Relaxed structures from a DFT study of the Al vacancy at the threading screw (c-type) dislocation in AlN (P63mc)

They can include metastable forms and reference structures, such as a clean host or a free molecule. Learned potentials proposed many of the starting structures, and made any amorphous part.

The defect in the dipole's cell (Al335N336, charge +2, net moment 1 μB), relaxed in r2SCAN:
671
Lattice="17.0646 -18.8737 2.4891 20.2065 18.8737 -2.4891 0 0 9.9566" pbc="T T T"
N 26.637 11.671 -1.408
N 17.331 11.734 -1.321
N 15.723 14.485 -1.311
N 20.435 11.707 -1.193
N 23.542 11.689 -1.225
N 18.86 14.432 -1.062
Al 14.227 9.902 -1.026
N 21.987 14.404 -1.026
Al 26.667 9.869 -0.868
Al 15.8 7.232 -0.83
Al 25.116 7.177 -0.75
Al 17.333 9.916 -0.769
Al 15.747 12.624 -0.844
N 20.443 17.108 -0.759
Al 18.894 7.202 -0.654
Al 20.445 9.893 -0.651
Al 23.558 9.88 -0.687
Al 25.114 12.571 -0.665
Al 17.349 4.508 -0.567
Al 22.005 7.188 -0.628
Al 18.879 12.597 -0.607
Al 22 12.58 -0.56
Al 20.453 4.498 -0.481
Al 23.567 4.487 -0.539
Al 17.293 15.291 -0.472
Al 20.442 15.273 -0.359
N 34.324 1.772 -0.187
N 4.907 4.513 -0.096
Al 1.792 0.883 0.123
Al 4.892 0.885 0.107
N 7.977 4.624 0.098
Al 14.124 -0.928 0.194
Al 35.943 0.875 0.195
N 9.331 2.08 0.173
Al 26.621 -0.862 0.255
Al 7.937 0.933 0.255
N 31.138 1.689 0.332
N 32.792 4.447 0.263
Al 32.811 0.841 0.422
N 9.598 7.225 0.396
Al 15.77 -3.585 0.489
Al 25.096 -3.577 0.504
Al 6.453 3.602 0.488
N 11.156 9.92 0.535
N 11.064 -4.51 0.605
N 11.158 4.515 0.584
N 29.753 -4.545 0.659
Al 11.064 1.501 0.669
N 29.716 4.459 0.702
Al 12.666 -3.534 0.824
Al 7.979 6.36 0.806
N 12.709 7.22 0.754
Al 26.629 -6.283 0.872
Al 28.157 -3.659 0.926
Al 9.448 3.778 0.881
N 28.189 7.167 0.884
N 14.255 9.919 0.876
N 12.875 1.966 1.034
Al 31.293 3.515 1.02
N 26.633 9.862 1.033
N 7.972 -4.494 1.066
N 30.681 -1.735 1.059
N 28.173 1.735 1.122
N 26.649 4.457 1.129
N 14.285 4.562 1.09
N 15.817 7.223 1.072
N 25.095 7.166 1.15
N 17.355 9.918 1.133
N 15.799 12.627 1.059
Al 11.128 -6.294 1.186
N 9.555 -1.741 1.232
N 29.277 -1.219 1.215
Al 11.117 6.313 1.161
N 18.902 7.191 1.248
N 23.544 9.885 1.215
N 25.087 12.588 1.238
Al 9.569 -9.003 1.331
Al 29.72 -6.304 1.274
N 17.352 4.478 1.335
Al 29.772 6.259 1.296
N 22 7.179 1.275
Al 12.669 9.008 1.311
N 20.447 9.898 1.251
N 18.895 12.617 1.294
N 21.992 12.599 1.341
N 4.891 -4.481 1.361
Al 29.691 0.718 1.414
N 20.452 4.471 1.422
N 23.556 4.461 1.362
N 17.34 15.336 1.433
Al 9.562 -3.625 1.52
Al 31.143 -3.536 1.543
N 6.422 -1.778 1.54
N 25.119 1.746 1.546
Al 28.22 8.964 1.474
Al 14.217 11.697 1.466
N 20.443 15.307 1.541
Al 8.013 -6.309 1.56
N 15.778 1.75 1.57
Al 28.229 3.56 1.567
Al 12.706 3.686 1.553
Al 26.671 6.272 1.641
Al 14.236 6.35 1.569
Al 15.783 9.013 1.619
N 3.341 -1.772 1.691
N 34.374 -1.721 1.684
N 18.895 1.766 1.655
N 22.012 1.761 1.658
Al 25.107 8.966 1.721
Al 26.65 11.64 1.673
Al 17.335 6.299 1.806
Al 18.888 8.992 1.799
Al 22 8.983 1.835
Al 17.332 11.692 1.756
Al 15.786 14.352 1.764
Al 6.464 -3.614 1.927
Al 15.776 3.608 1.905
Al 25.118 3.591 1.935
Al 20.445 6.291 1.904
Al 23.557 6.281 1.851
Al 20.443 11.684 1.883
Al 23.554 11.673 1.852
N 17.316 -0.933 1.98
N 20.451 -0.928 1.961
N 23.583 -0.937 1.976
N 1.786 0.924 2.026
N 4.893 0.93 2.014
Al 18.891 14.377 2.008
Al 22.002 14.371 2.05
Al 3.353 -3.605 2.095
N 14.103 -0.978 2.114
N 26.684 -0.93 2.109
N 7.941 0.943 2.121
N 35.937 0.935 2.101
Al 18.889 3.599 2.062
Al 22.003 3.594 2.072
N 18.88 -3.613 2.248
Al 7.878 -0.885 2.231
Al 10.666 -0.714 2.207
Al 14.143 0.945 2.178
Al 26.654 0.932 2.212
N 22.006 -3.609 2.257
Al 17.325 0.908 2.323
Al 20.445 0.908 2.349
Al 23.561 0.906 2.327
N 32.835 1.014 2.309
Al 20.475 17.064 2.33
N 18.853 -14.381 2.358
N 20.434 -6.292 2.431
N 15.755 -3.624 2.385
N 25.131 -3.602 2.399
Al 1.808 -0.909 2.408
Al 4.893 -0.912 2.353
Al 36.004 -0.9 2.437
N 10.973 1.003 2.433
N 6.47 3.627 2.395
N 15.722 -14.397 2.47
N 17.302 -11.699 2.535
N 20.42 -11.676 2.494
N 18.869 -8.992 2.525
N 17.316 -6.307 2.491
N 23.557 -6.284 2.522
Al 33.103 -0.734 2.54
N 23.523 -11.63 2.605
N 15.754 -9.019 2.644
N 21.983 -8.967 2.55
Al 18.882 -1.782 2.649
N 14.177 -11.711 2.722
N 25.109 -8.961 2.726
N 14.204 -6.35 2.695
N 12.636 -3.689 2.73
Al 15.748 -1.771 2.72
Al 22.004 -1.779 2.654
Al 3.352 1.786 2.699
N 9.553 3.706 2.741
N 8.025 6.339 2.706
N 26.674 -6.261 2.773
N 28.244 -3.562 2.792
Al 25.118 -1.768 2.755
Al 6.433 1.79 2.785
Al 17.311 -15.297 2.916
Al 20.418 -15.291 2.875
N 12.635 -9.01 2.901
Al 20.437 -4.474 2.899
Al 28.31 -1.683 2.914
Al 34.435 1.828 2.902
N 31.278 3.572 2.906
N 11.073 -11.708 3.026
Al 17.33 -4.483 2.96
Al 23.548 -4.468 2.978
Al 9.493 1.857 3.049
Al 4.908 4.494 2.979
Al 14.198 -15.31 3.101
Al 18.873 -12.595 3.051
Al 21.972 -12.577 3.086
Al 20.428 -9.881 3.111
Al 18.882 -7.184 3.068
Al 21.982 -7.166 3.089
N 11.08 -6.314 3.087
N 11.159 6.292 3.063
Al 15.766 -12.604 3.165
Al 17.329 -9.902 3.156
Al 23.521 -9.851 3.217
N 9.531 -9.007 3.229
Al 15.786 -7.215 3.197
N 29.778 -6.238 3.175
Al 14.242 -4.545 3.175
Al 26.648 -4.45 3.246
Al 7.977 4.532 3.228
N 29.738 6.256 3.196
N 12.707 8.991 3.212
Al 14.219 -9.91 3.343
Al 25.088 -7.162 3.26
Al 12.725 -1.964 3.314
N 29.711 0.767 3.259
Al 32.867 4.48 3.331
Al 12.656 -12.62 3.421
N 9.419 -3.73 3.389
Al 31.248 1.775 3.382
N 28.191 8.96 3.375
N 14.258 11.693 3.365
Al 26.633 -9.861 3.466
Al 12.675 -7.213 3.485
N 7.953 -6.34 3.461
N 31.334 -3.483 3.46
N 12.675 3.534 3.451
N 28.187 3.535 3.46
N 14.25 6.285 3.464
N 26.642 6.253 3.541
Al 9.565 7.204 3.467
N 15.804 8.992 3.518
Al 11.118 -9.912 3.64
Al 28.184 -7.166 3.577
N 25.088 8.963 3.622
Al 11.118 9.898 3.614
N 26.63 11.655 3.575
Al 11.099 -4.521 3.671
Al 11.076 4.505 3.681
N 17.349 6.277 3.706
N 18.898 8.986 3.701
N 21.994 8.98 3.736
N 17.35 11.695 3.657
N 15.806 14.376 3.661
Al 9.564 -7.22 3.846
Al 29.716 -4.457 3.75
N 6.422 -3.581 3.838
N 10.961 -1.376 3.8
N 25.098 3.548 3.834
N 15.792 3.568 3.797
Al 29.774 4.477 3.78
N 20.447 6.274 3.805
N 23.544 6.261 3.752
Al 12.662 7.2 3.843
N 20.444 11.697 3.784
N 23.543 11.688 3.753
N 18.889 14.409 3.908
N 3.332 -3.575 3.995
N 18.895 3.574 3.96
N 21.999 3.567 3.971
Al 28.221 7.174 3.961
Al 14.22 9.892 3.954
N 21.995 14.404 3.953
N 7.898 -0.869 4.079
N 26.657 0.847 4.091
N 14.138 0.868 4.094
Al 28.279 1.761 4.142
Al 14.204 4.494 4.143
Al 15.777 7.197 4.149
Al 26.662 9.86 4.115
Al 7.964 -4.601 4.181
Al 9.285 -2.057 4.21
N 17.323 0.877 4.217
N 20.45 0.88 4.247
N 23.567 0.873 4.224
Al 26.677 4.479 4.202
Al 25.113 7.175 4.227
Al 17.334 9.888 4.215
Al 15.776 12.562 4.159
N 20.445 17.106 4.229
N 1.795 -0.877 4.308
N 4.876 -0.877 4.254
N 35.986 -0.869 4.333
N 32.964 -0.808 4.336
Al 12.481 1.773 4.255
Al 18.887 7.19 4.324
Al 20.445 9.885 4.329
Al 23.557 9.879 4.292
Al 25.115 12.573 4.314
Al 4.899 -4.51 4.438
Al 31.591 -1.966 4.432
Al 17.321 4.495 4.409
Al 23.563 4.486 4.439
Al 22.002 7.185 4.351
Al 18.89 12.579 4.374
Al 22.003 12.579 4.42
N 18.91 -1.81 4.549
Al 20.444 4.494 4.497
Al 17.332 15.247 4.523
N 15.816 -1.828 4.617
N 22.035 -1.803 4.556
N 25.183 -1.804 4.649
N 3.366 1.811 4.601
Al 15.719 1.803 4.589
Al 25.139 1.799 4.637
Al 20.45 15.269 4.624
Al 6.432 -1.811 4.678
N 6.507 1.813 4.687
Al 18.877 1.805 4.723
Al 22.007 1.802 4.732
N 17.305 -15.262 4.817
N 20.421 -15.26 4.777
N 20.455 -4.492 4.8
Al 3.353 -1.811 4.778
Al 34.486 -1.823 4.811
N 34.397 1.829 4.798
N 17.338 -4.511 4.861
N 23.584 -4.484 4.88
N 28.448 -1.794 4.905
N 9.686 1.866 4.907
N 4.932 4.506 4.883
N 14.196 -15.245 4.998
N 18.874 -12.577 4.953
N 21.987 -12.561 4.988
N 20.439 -9.877 5.013
N 18.888 -7.194 4.97
N 22.006 -7.174 4.99
Al 20.461 -0.883 5.037
N 15.756 -12.579 5.065
N 17.327 -9.9 5.056
N 23.551 -9.856 5.118
N 15.785 -7.24 5.098
N 14.268 -4.624 5.073
N 26.709 -4.476 5.146
N 12.917 -2.08 5.146
Al 17.358 -0.884 5.051
Al 23.583 -0.876 5.059
Al 26.749 -0.887 5.1
Al 1.816 0.888 5.105
Al 4.931 0.883 5.096
N 8.053 4.527 5.119
Al 17.319 -17.085 5.229
N 14.2 -9.906 5.244
N 25.127 -7.172 5.161
Al 14.313 -0.933 5.22
Al 8.123 0.928 5.187
Al 35.984 0.891 5.185
N 32.852 4.525 5.235
N 12.636 -12.598 5.318
Al 18.894 -3.579 5.327
Al 22.001 -3.572 5.333
N 31.307 1.926 5.26
Al 18.875 -14.39 5.436
N 26.669 -9.871 5.365
N 12.645 -7.222 5.388
Al 32.883 0.959 5.415
N 9.61 7.213 5.365
Al 15.776 -14.382 5.549
N 11.087 -9.914 5.541
N 28.228 -7.183 5.473
Al 20.437 -6.272 5.509
Al 15.794 -3.6 5.451
Al 25.103 -3.563 5.483
Al 6.477 3.587 5.482
N 11.155 9.912 5.512
Al 17.33 -11.695 5.613
Al 20.427 -11.681 5.572
Al 18.882 -8.984 5.601
Al 21.979 -8.966 5.63
Al 17.338 -6.291 5.564
Al 23.541 -6.266 5.602
N 11.086 -4.513 5.571
N 29.795 -4.49 5.645
Al 11.187 -1.499 5.65
N 11.179 4.513 5.575
Al 23.516 -11.656 5.692
Al 15.788 -9.015 5.723
N 9.533 -7.217 5.748
N 29.738 4.504 5.686
N 12.705 7.21 5.74
Al 14.22 -11.699 5.796
Al 25.085 -8.966 5.804
Al 14.265 -6.357 5.788
Al 26.64 -6.268 5.849
Al 9.579 3.538 5.802
Al 8.019 6.306 5.777
Al 12.799 -3.776 5.859
Al 28.184 -3.555 5.851
N 28.189 7.188 5.862
N 14.252 9.92 5.853
Al 12.672 -9.008 5.978
N 9.373 -1.963 6.023
N 28.171 1.866 6.037
Al 31.371 3.658 5.995
N 14.272 4.497 6.027
N 15.809 7.208 6.045
N 26.641 9.887 6.015
Al 11.117 -11.701 6.104
N 7.96 -4.559 6.086
Al 29.717 -1.159 6.149
N 26.632 4.498 6.104
N 25.091 7.185 6.128
N 17.35 9.919 6.115
N 15.788 12.642 6.059
Al 11.126 -6.311 6.152
Al 29.725 -6.289 6.239
N 31.381 -1.897 6.212
Al 29.855 1.277 6.235
N 12.69 1.745 6.192
Al 11.115 6.295 6.152
N 18.901 7.194 6.227
N 20.447 9.901 6.23
N 23.544 9.894 6.193
N 25.096 12.601 6.214
Al 9.57 -9.008 6.306
N 4.891 -4.476 6.339
N 17.351 4.484 6.312
N 23.558 4.465 6.341
Al 29.776 6.295 6.275
N 22 7.183 6.253
Al 12.67 9.002 6.291
N 18.894 12.616 6.273
N 21.995 12.603 6.32
N 20.454 4.475 6.4
Al 14.21 11.701 6.447
N 17.329 15.311 6.414
Al 9.541 -3.683 6.543
N 15.826 1.779 6.494
N 25.138 1.751 6.537
Al 12.684 3.626 6.483
Al 28.211 3.644 6.536
Al 14.23 6.309 6.523
Al 28.223 8.983 6.454
N 20.438 15.302 6.523
Al 8.007 -6.35 6.562
Al 31.278 -3.692 6.625
N 6.471 -1.749 6.574
N 18.91 1.771 6.625
N 22.021 1.765 6.634
Al 26.664 6.3 6.62
Al 15.778 9.005 6.593
N 3.354 -1.768 6.68
N 34.408 -1.771 6.685
Al 25.11 8.984 6.699
Al 17.321 11.704 6.735
Al 26.671 11.677 6.652
Al 17.335 6.303 6.784
Al 23.559 6.287 6.828
Al 18.886 8.997 6.778
Al 22.001 8.988 6.812
Al 23.56 11.683 6.829
Al 15.728 14.415 6.75
Al 6.471 -3.609 6.907
N 20.469 -0.925 6.94
Al 15.782 3.614 6.883
Al 25.122 3.599 6.915
Al 20.446 6.295 6.881
Al 20.442 11.688 6.861
N 26.775 -0.967 7.008
N 17.358 -0.931 6.958
N 23.598 -0.929 6.959
N 1.8 0.924 7.005
N 4.932 0.932 6.992
Al 18.893 3.603 7.035
Al 22.006 3.598 7.048
Al 18.875 14.382 6.99
Al 22.005 14.376 7.028
N 17.305 -17.063 7.13
Al 3.358 -3.603 7.079
N 14.31 -0.941 7.084
Al 26.705 0.92 7.131
N 35.945 0.918 7.081
N 8.144 0.979 7.108
N 18.893 -3.613 7.228
N 22.012 -3.608 7.234
Al 8.109 -0.945 7.175
Al 11.578 0.726 7.174
Al 14.37 0.887 7.191
N 18.871 -14.377 7.338
Al 4.927 -0.909 7.337
Al 17.361 0.911 7.296
Al 20.458 0.91 7.324
Al 23.573 0.913 7.303
N 32.814 0.894 7.282
Al 20.444 17.064 7.296
N 20.441 -6.295 7.41
N 15.777 -3.626 7.357
N 25.13 -3.595 7.377
N 11.282 -0.99 7.404
Al 32.853 -0.962 7.354
Al 1.81 -0.909 7.392
Al 35.97 -0.918 7.428
N 6.489 3.624 7.379
N 15.75 -14.374 7.451
N 17.314 -11.691 7.515
N 20.433 -11.679 7.474
N 18.876 -8.993 7.503
N 21.992 -8.976 7.53
N 17.325 -6.309 7.467
N 23.561 -6.283 7.501
N 23.548 -11.659 7.59
N 15.762 -9.01 7.625
Al 18.905 -1.782 7.632
Al 22.016 -1.778 7.631
N 14.196 -11.684 7.699
N 25.114 -8.967 7.704
N 14.22 -6.335 7.689
N 26.677 -6.263 7.744
N 12.693 -3.701 7.718
Al 15.819 -1.788 7.741
Al 25.146 -1.753 7.694
Al 3.37 1.784 7.673
Al 6.501 1.772 7.72
N 9.607 3.69 7.708
N 8.037 6.348 7.669
N 28.24 -3.497 7.772
Al 17.329 -15.289 7.897
Al 20.436 -15.29 7.854
N 12.64 -8.998 7.879
Al 17.342 -4.488 7.936
Al 20.444 -4.476 7.878
Al 34.401 1.752 7.869
N 31.267 3.511 7.898
Al 18.882 -12.593 8.031
N 11.083 -11.685 8.007
Al 18.887 -7.185 8.047
Al 23.549 -4.466 7.957
Al 12.755 -1.852 8.02
Al 4.917 4.486 7.96
Al 14.231 -15.274 8.086
Al 15.777 -12.59 8.145
Al 21.984 -12.585 8.068
Al 17.335 -9.898 8.137
Al 20.434 -9.884 8.09
Al 21.987 -7.171 8.067
N 11.084 -6.287 8.054
N 29.764 -6.248 8.135
N 29.754 -0.741 8.059
N 29.687 0.805 8.103
N 11.162 6.314 8.053
Al 23.532 -9.869 8.195
N 9.535 -8.986 8.209
Al 15.795 -7.21 8.185
Al 25.089 -7.166 8.236
Al 14.269 -4.528 8.203
Al 26.639 -4.455 8.203
Al 28.143 -1.702 8.235
Al 8.003 4.545 8.158
N 29.737 6.242 8.176
N 12.71 9.004 8.19
Al 14.227 -9.894 8.323
Al 9.52 1.964 8.295
Al 32.867 4.453 8.327
N 14.253 11.699 8.345
Al 12.68 -12.576 8.402
Al 26.634 -9.875 8.443
N 9.569 -3.528 8.443
Al 31.329 1.717 8.408
N 28.187 3.506 8.442
N 12.825 3.733 8.353
N 14.29 6.342 8.424
N 28.192 8.96 8.354
Al 12.679 -7.2 8.459
N 7.991 -6.281 8.458
N 31.279 -3.51 8.496
N 26.645 6.249 8.522
Al 9.566 7.209 8.45
N 15.814 9.015 8.493
Al 11.121 -9.893 8.621
Al 28.179 -7.175 8.554
Al 11.146 4.52 8.64
N 25.092 8.967 8.6
Al 11.116 9.896 8.591
Al 11.169 -4.501 8.668
Al 29.7 -4.483 8.74
N 17.36 6.289 8.687
N 23.548 6.263 8.729
N 18.895 9.001 8.68
N 21.994 8.984 8.714
Al 9.58 -7.198 8.837
N 6.449 -3.566 8.799
N 11.283 1.384 8.772
N 25.104 3.545 8.814
N 15.822 3.583 8.793
Al 29.77 4.462 8.771
N 20.451 6.279 8.782
Al 12.679 7.216 8.809
N 18.911 3.575 8.936
N 22.005 3.568 8.948
Al 28.223 7.172 8.943
N 3.343 -3.574 8.977
N 26.664 0.799 9.037
N 14.346 0.872 9.039
Al 8.042 -4.493 9.139
N 8.108 -0.866 9.092
Al 14.283 4.601 9.141
Al 31.067 -1.722 9.204
N 4.921 -0.877 9.23
N 17.374 0.877 9.197
N 20.464 0.878 9.225
N 23.569 0.869 9.2
Al 28.245 1.765 9.201
Al 12.962 2.06 9.177
Al 26.679 4.476 9.191
Al 9.767 -1.774 9.255
N 1.788 -0.883 9.29
N 32.754 -0.929 9.268
N 35.923 -0.889 9.322
Al 4.924 -4.497 9.414
N 18.885 -1.809 9.534
N 22.019 -1.808 9.532
Al 6.529 -1.804 9.593
N 15.739 -1.812 9.644
N 25.166 -1.813 9.607
N 3.335 1.809 9.573
N 6.43 1.828 9.617
Al 15.821 1.81 9.629
Al 25.142 1.79 9.599
Al 3.371 -1.808 9.746
Al 34.344 -1.812 9.721
Al 18.907 1.808 9.71
Al 22.014 1.803 9.712
N 17.305 -15.27 9.796
N 20.429 -15.26 9.754
N 17.314 -4.504 9.84
N 20.444 -4.492 9.779
N 18.871 -12.579 9.932
N 18.878 -7.191 9.95
N 23.573 -4.487 9.859
N 12.553 -1.863 9.878
N 14.181 -15.291 9.983
N 15.749 -12.592 10.046
N 21.99 -12.566 9.969
N 17.317 -9.896 10.037
N 20.434 -9.878 9.991
N 21.999 -7.176 9.968
Al 17.322 -0.882 10.041
Al 20.446 -0.885 10.016
Al 23.561 -0.882 10.031
N 23.548 -9.858 10.094
N 15.76 -7.214 10.083
N 25.118 -7.179 10.137
N 14.19 -4.525 10.095
N 26.685 -4.506 10.1
N 28.28 -1.891 10.146
Al 17.316 -17.094 10.207
N 14.193 -9.909 10.225
N 12.63 -12.62 10.304
N 26.667 -9.871 10.344
Al 18.88 -3.579 10.305
Al 21.992 -3.575 10.314
Al 18.875 -14.394 10.414
N 12.631 -7.214 10.358
Al 15.764 -14.404 10.526
N 11.084 -9.917 10.521
N 28.221 -7.192 10.453
Al 17.326 -6.285 10.548
Al 20.43 -6.273 10.488
Al 17.323 -11.698 10.591
Al 20.426 -11.684 10.55
Al 18.876 -8.984 10.58
Al 21.976 -8.967 10.606
Al 23.535 -6.269 10.578
Al 23.521 -11.658 10.661
Al 15.775 -9.002 10.703
N 9.537 -7.209 10.734
Al 14.215 -11.707 10.779
Al 25.081 -8.97 10.781
Al 14.224 -6.304 10.76
Al 12.669 -9.001 10.957
Al 11.114 -11.707 11.086
N 17.274 -17.075 12.108
